Relaxed structures: Pm-3m TbHg(110) on F-43m ZnS(110)

1 cell of TbHg(110) on 1 of ZnS(110), with [001] along [1-10]; the film is strained by +2.8% and +2.8% in the plane and −2.1% along its normal. The learned potential PET-MAD placed the film on the substrate, for up to three pairs of terminations. DFT then relaxed up to 6 Å on each side of the interface, with the rest of the substrate held and the rest of the film rigid, and the same atoms of each slab alone.

The interface (5 Hg, 10 S, 5 Tb and 10 Zn atoms), relaxed in r2SCAN+rVV10:
30
Lattice="3.7975 0 0 0 5.3705 0 0 0 43.2" pbc="T T F"
S 3.796 4.121 6.867
Zn 1.896 3.067 7.432
Zn 0.002 5.366 8.807
S 1.9 1.343 8.909
Zn 1.9 2.696 10.815
S 0.001 4.047 10.766
Zn 0 0 12.686
S 1.899 1.343 12.686
Zn 1.899 2.685 14.584
S 0 4.028 14.584
Zn 0 0 16.483
S 1.899 1.343 16.483
Zn 1.899 2.685 18.382
S 0 4.028 18.382
Zn 0.003 0.011 20.279
S 1.901 1.339 20.273
Zn 1.903 2.682 22.161
S 0.004 4.023 22.167
S 1.905 1.396 24.094
Zn 0.012 4.913 24.305
Tb 0.008 2.107 25.988
Hg 1.91 4.585 26.362
Hg 1.907 1.907 28.622
Tb 0.01 4.681 28.719
Tb 0.01 2.111 31.219
Hg 1.909 4.796 31.219
Hg 1.903 2.107 33.781
Tb 0.015 4.788 33.779
Tb 0.007 2.104 36.27
Hg 1.904 4.793 36.33

The strained slab of Pm-3m TbHg(110) alone (5 Hg and 5 Tb atoms), relaxed in r2SCAN+rVV10:
10
Lattice="3.7975 0 0 0 5.3705 0 0 0 24" pbc="T T F"
Tb 0.015 2.067 6.972
Hg 1.917 4.765 6.998
Hg 1.909 2.087 9.439
Tb 0.021 4.763 9.452
Tb 0.016 2.069 12.009
Hg 1.914 4.755 12.009
Hg 1.908 2.066 14.571
Tb 0.02 4.747 14.568
Tb 0.012 2.063 17.06
Hg 1.91 4.752 17.12
